Relaxed structures: C2221 Y3TaO7(110) on I41/amd YVO4(100)

1 cell of Y3TaO7(110) on 1 of YVO4(100), with [1-10] along [001]; the film is strained by −2.2% and −4.3% in the plane and +3.0% along its normal. The learned potential PET-MAD placed the film on the substrate, for up to three pairs of terminations. DFT then relaxed up to 6 Å on each side of the interface, with the rest of the substrate held and the rest of the film rigid, and the same atoms of each slab alone.

The interface (90 O, 6 Ta, 12 V and 30 Y atoms), relaxed in r2SCAN+rVV10:
138
Lattice="6.2837 0 0 0 7.1039 0 0 0 53.76" pbc="T T F"
O 5.881 0.001 7.117
O 5.119 3.547 7.116
O 1.136 2.249 8.25
O 1.136 4.851 8.245
O 3.584 5.801 8.248
O 3.581 1.297 8.251
V 6.276 3.55 8.302
V 4.726 7.101 8.305
Y 3.182 3.549 8.442
Y 1.534 7.101 8.441
O 5.217 3.552 9.68
O 5.785 7.098 9.682
O 2.678 3.553 10.618
O 2.038 7.1 10.619
V 3.14 0 11.93
O 4.229 1.308 11.933
O 0.488 2.243 11.933
V 1.575 3.552 11.929
Y 4.727 3.552 11.904
O 0.484 4.859 11.934
O 4.228 5.795 11.938
Y 6.272 7.103 11.906
O 2.048 0 13.235
O 2.665 3.552 13.235
O 5.807 0 14.16
O 5.189 3.552 14.16
Y 1.571 0 15.473
V 4.713 0 15.473
O 3.619 1.313 15.473
O 1.094 2.239 15.473
V 0 3.552 15.473
Y 3.142 3.552 15.473
O 1.094 4.865 15.473
O 3.619 5.79 15.473
O 5.807 0 16.787
O 5.189 3.552 16.787
O 2.048 0 17.712
O 2.665 3.552 17.712
Y 0 0 19.025
V 3.142 0 19.025
O 4.236 1.313 19.025
O 0.477 2.239 19.025
V 1.571 3.552 19.025
Y 4.713 3.552 19.025
O 0.477 4.865 19.025
O 4.236 5.79 19.025
O 2.048 0 20.339
O 2.665 3.552 20.339
O 5.807 0 21.264
O 5.189 3.552 21.264
O 1.113 2.24 22.524
Y 3.173 3.55 22.535
Y 1.588 0.007 22.609
V 4.731 0.012 22.593
O 3.621 1.303 22.555
V 0.017 3.542 22.56
O 1.092 4.871 22.598
O 3.64 5.798 22.641
O 5.809 0.083 23.918
O 5.216 3.468 23.866
O 2.711 3.45 24.725
O 2.073 0.142 24.901
O 0.404 4.874 25.801
V 1.529 3.601 25.934
Y 4.702 3.577 26.118
O 4.226 5.837 26.052
O 0.486 2.25 26.151
Y 6.213 7.095 26.229
V 3.061 7.067 26.258
O 4.117 1.335 26.57
O 2.538 3.911 27.269
O 1.927 6.583 27.441
O 5.384 3.603 28.286
O 5.592 7.045 28.485
O 2.215 1.711 28.65
Y 4.262 1.733 29.17
Y 1.288 3.505 29.164
Y 1.218 0.141 29.614
Y 4.631 5.293 29.657
O 3.339 3.578 30.287
O 3.296 6.966 30.258
O 0.459 5.101 30.482
O 0.28 2.083 30.581
O 4.671 5.496 32.016
O 0.877 7.09 32.014
O 4.668 1.381 32.307
Ta 0.228 1.756 32.514
Y 3.634 3.455 32.496
Ta 0.264 5.324 32.545
Y 3.141 6.985 32.53
O 2.1 4.966 32.859
O 2.123 1.938 33.023
O 5.926 3.534 32.984
O 0.012 5.619 34.443
O 0.086 1.561 34.539
O 3.504 3.559 34.739
O 3.448 7.059 34.795
Y 2.252 1.761 35.432
Y 5.574 3.584 35.41
Y 2.472 5.312 35.85
Y 5.436 0.031 35.873
O 1.222 0.007 36.546
O 1.278 3.507 36.489
O 4.641 5.112 36.747
O 4.712 2.067 36.841
O 2.583 5.488 38.233
O 5.092 7.089 38.289
O 2.634 1.426 38.469
Y 1.576 3.462 38.75
Ta 4.483 1.773 38.75
Ta 4.471 5.323 38.781
Y 1.093 7.013 38.784
O 0.035 4.978 39.07
O 3.859 3.537 39.248
O 0.087 1.935 39.301
O 4.24 5.619 40.693
O 4.313 1.561 40.789
O 1.447 3.559 40.989
O 1.383 7.044 41.046
Y 0.202 1.76 41.644
Y 3.51 3.619 41.683
Y 3.394 7.096 42.13
Y 0.476 5.296 42.184
O 5.497 0.083 42.886
O 5.495 3.437 42.85
O 2.437 2.065 43.02
O 2.601 5.116 42.979
O 3.104 0.006 44.427
O 0.481 5.41 44.438
Ta 2.441 1.817 44.867
Y 5.777 3.478 45.059
Y 5.335 6.99 45.062
O 0.626 1.389 45.19
Ta 2.375 5.396 45.227
O 4.205 1.984 45.599
O 1.856 3.533 45.571
O 4.272 5.027 45.585
O 1.79 6.278 46.639

The strained slab of C2221 Y3TaO7(110) alone (42 O, 6 Ta and 18 Y atoms), relaxed in r2SCAN+rVV10:
66
Lattice="6.2837 0 0 0 7.1039 0 0 0 32" pbc="T T F"
O 2.211 1.694 6.883
O 5.435 3.514 7.025
O 5.495 0 7.238
Y 1.236 3.471 7.621
Y 4.22 1.746 7.727
Y 1.141 0.234 8.129
Y 4.669 5.288 8.173
O 3.157 6.906 8.731
O 3.247 3.585 8.76
O 0.516 5.116 8.982
O 0.557 2.145 9.162
O 4.677 5.503 10.493
O 0.838 7.089 10.542
O 4.68 1.418 10.565
Ta 0.231 1.751 11.041
Y 3.609 3.466 10.962
Ta 0.279 5.297 11.016
Y 3.146 6.999 10.985
O 2.111 4.989 11.38
O 2.139 1.924 11.542
O 5.891 3.526 11.489
O 0.004 5.614 12.925
O 0.077 1.557 13.021
O 3.495 3.555 13.221
O 3.439 7.055 13.278
Y 2.243 1.757 13.914
Y 5.565 3.58 13.892
Y 2.463 5.308 14.332
Y 5.428 0.027 14.355
O 1.213 0.003 15.028
O 1.269 3.503 14.972
O 4.632 5.107 15.23
O 4.703 2.063 15.323
O 2.574 5.484 16.715
O 5.084 7.085 16.771
O 2.625 1.422 16.951
Ta 4.474 1.769 17.233
Y 1.567 3.458 17.232
Ta 4.462 5.319 17.264
Y 1.084 7.009 17.267
O 0.026 4.973 17.552
O 3.85 3.533 17.731
O 0.078 1.931 17.784
O 4.231 5.614 19.175
O 4.305 1.557 19.271
O 1.438 3.555 19.471
O 1.374 7.04 19.529
Y 0.193 1.756 20.126
Y 3.501 3.614 20.166
Y 3.385 7.092 20.613
Y 0.467 5.292 20.667
O 5.487 3.432 21.333
O 5.488 0.079 21.368
O 2.428 2.061 21.503
O 2.592 5.112 21.462
O 3.095 0.002 22.91
O 0.472 5.406 22.92
Ta 2.432 1.813 23.35
Y 5.768 3.474 23.541
Y 5.326 6.986 23.545
O 0.618 1.385 23.672
Ta 2.366 5.392 23.71
O 4.197 1.98 24.082
O 1.847 3.529 24.053
O 4.263 5.023 24.067
O 1.781 6.274 25.121

The interface (90 O, 6 Ta, 12 V and 30 Y atoms), relaxed in r2SCAN+rVV10:
138
Lattice="6.2837 0 0 0 7.1039 0 0 0 53.76" pbc="T T F"
O 5.881 0.001 7.214
O 5.119 3.547 7.213
O 3.581 1.297 8.348
O 1.136 2.249 8.347
O 1.136 4.851 8.341
O 3.584 5.801 8.345
V 6.276 3.55 8.399
V 4.726 7.101 8.402
Y 3.182 3.549 8.538
Y 1.534 7.101 8.538
O 5.217 3.552 9.777
O 5.785 7.098 9.778
O 2.678 3.553 10.715
O 2.038 7.1 10.716
V 3.14 0 12.027
O 4.229 1.308 12.03
O 0.488 2.243 12.03
V 1.575 3.552 12.026
Y 4.727 3.552 12.001
O 0.484 4.859 12.031
O 4.228 5.795 12.035
Y 6.272 7.103 12.003
O 2.048 0 13.331
O 2.665 3.552 13.331
O 5.807 0 14.256
O 5.189 3.552 14.256
Y 1.571 0 15.57
V 4.713 0 15.57
O 3.619 1.313 15.57
O 1.094 2.239 15.57
V 0 3.552 15.57
Y 3.142 3.552 15.57
O 1.094 4.865 15.57
O 3.619 5.79 15.57
O 5.807 0 16.883
O 5.189 3.552 16.883
O 2.048 0 17.808
O 2.665 3.552 17.808
Y 0 0 19.122
V 3.142 0 19.122
O 4.236 1.313 19.122
O 0.477 2.239 19.122
V 1.571 3.552 19.122
Y 4.713 3.552 19.122
O 0.477 4.865 19.122
O 4.236 5.79 19.122
O 2.048 0 20.435
O 2.665 3.552 20.435
O 5.807 0 21.36
O 5.189 3.552 21.36
O 3.627 5.796 22.645
O 3.633 1.308 22.688
O 1.089 2.237 22.687
Y 3.142 3.554 22.674
V 6.28 3.552 22.673
O 1.09 4.862 22.657
Y 1.579 7.099 22.673
V 4.719 7.099 22.671
O 5.184 3.576 23.976
O 5.817 7.069 23.988
O 2.674 3.65 24.903
O 2.096 7.021 24.91
O 0.494 2.228 25.993
Y 6.253 0.019 26.187
O 4.224 1.296 26.209
V 1.534 3.565 26.17
O 0.438 4.885 26.226
V 3.109 0.005 26.271
Y 4.696 3.55 26.251
O 4.228 5.818 26.414
O 1.901 0.13 27.484
O 2.588 3.492 27.505
O 5.495 3.119 28.279
O 5.824 0.239 29.183
O 3.527 5.772 29.415
O 3.495 1.643 29.636
O 0.809 5.173 29.739
Y 1.92 0.145 29.776
Ta 5.332 2.074 29.798
Y 2.463 3.708 29.805
Ta 5.296 5.625 30.083
O 0.953 2.128 30.376
O 4.68 3.841 30.577
O 5.171 1.82 31.904
O 5.341 5.945 31.913
O 2.228 0.169 32.104
O 2.237 3.889 32.051
Y 1.01 2.025 32.715
Y 4.336 3.83 32.822
Y 4.217 0.344 33.253
Y 1.251 5.597 33.278
O 0.003 0.321 33.95
O 0.062 3.763 33.873
O 3.428 5.386 34.134
O 3.499 2.342 34.228
O 1.37 5.763 35.62
O 3.88 0.26 35.675
O 1.421 1.701 35.855
Ta 3.27 2.048 36.137
Y 0.363 3.737 36.136
Y 6.164 0.185 36.171
Ta 3.258 5.598 36.168
O 5.106 5.253 36.456
O 2.646 3.812 36.635
O 5.158 2.21 36.688
O 3.027 5.894 38.079
O 3.101 1.836 38.175
O 0.178 0.231 38.432
O 0.234 3.834 38.375
Y 2.304 3.859 39.046
Y 5.266 2.036 39.068
Y 2.167 0.306 39.51
Y 5.486 5.587 39.486
O 4.292 3.782 40.126
O 4.236 0.282 40.182
O 1.372 5.386 40.384
O 1.442 2.342 40.478
O 1.84 0.254 41.906
O 5.597 5.758 41.855
O 5.618 1.722 42.019
Y 4.126 0.195 42.446
Ta 1.169 2.025 42.386
Y 4.582 3.728 42.421
Ta 1.218 5.581 42.37
O 3.055 5.255 42.814
O 3.052 2.229 42.908
O 0.6 3.817 42.864
O 0.907 5.966 44.25
O 0.926 1.843 44.424
O 4.476 0.311 44.653
O 4.557 3.641 44.676
Y 3.059 2.019 45.234
Y 0.299 4.054 45.277
Y 3.503 5.581 45.698
Y 0.218 0.189 45.783
O 2.229 3.83 46.184
O 2.291 0.246 46.396
O 5.517 5.521 46.526

The strained slab of C2221 Y3TaO7(110) alone (42 O, 6 Ta and 18 Y atoms), relaxed in r2SCAN+rVV10:
66
Lattice="6.2837 0 0 0 7.1039 0 0 0 32" pbc="T T F"
O 5.947 3.021 6.899
O 3.467 1.747 7.948
O 3.533 5.801 7.932
O 5.877 0.25 7.955
Ta 5.366 2.119 8.306
O 0.839 5.222 8.349
Y 1.956 0.194 8.459
Y 2.406 3.71 8.457
Ta 5.3 5.633 8.654
O 0.979 2.127 9.087
O 4.638 3.83 9.11
O 5.14 1.834 10.538
O 5.306 5.899 10.502
O 2.244 3.909 10.634
O 2.246 0.156 10.67
Y 0.982 2.016 11.34
Y 4.343 3.817 11.395
Y 4.23 0.34 11.846
Y 1.254 5.586 11.882
O 0.015 0.297 12.541
O 0.067 3.766 12.472
O 3.42 5.378 12.733
O 3.49 2.334 12.827
O 1.362 5.755 14.219
O 3.871 0.252 14.275
O 1.412 1.693 14.455
Ta 3.261 2.039 14.736
Y 0.355 3.728 14.736
Y 6.155 0.176 14.771
Ta 3.249 5.589 14.768
O 5.097 5.244 15.056
O 2.638 3.804 15.235
O 5.149 2.202 15.287
O 3.018 5.885 16.679
O 3.092 1.828 16.775
O 0.17 0.222 17.032
O 0.226 3.826 16.975
Y 2.295 3.85 17.646
Y 5.258 2.028 17.668
Y 2.158 0.298 18.109
Y 5.477 5.579 18.086
O 4.283 3.774 18.725
O 4.227 0.274 18.782
O 1.363 5.378 18.983
O 1.434 2.334 19.077
O 1.831 0.246 20.505
O 5.588 5.75 20.455
O 5.61 1.713 20.619
Y 4.117 0.187 21.046
Ta 1.16 2.017 20.986
Y 4.573 3.72 21.02
Ta 1.21 5.573 20.969
O 3.046 5.247 21.414
O 3.043 2.221 21.507
O 0.591 3.808 21.464
O 0.899 5.957 22.85
O 0.918 1.835 23.024
O 4.468 0.302 23.252
O 4.549 3.633 23.275
Y 3.05 2.01 23.834
Y 0.29 4.046 23.876
Y 3.495 5.573 24.298
Y 0.209 0.181 24.383
O 2.22 3.821 24.784
O 2.282 0.238 24.996
O 5.508 5.512 25.126
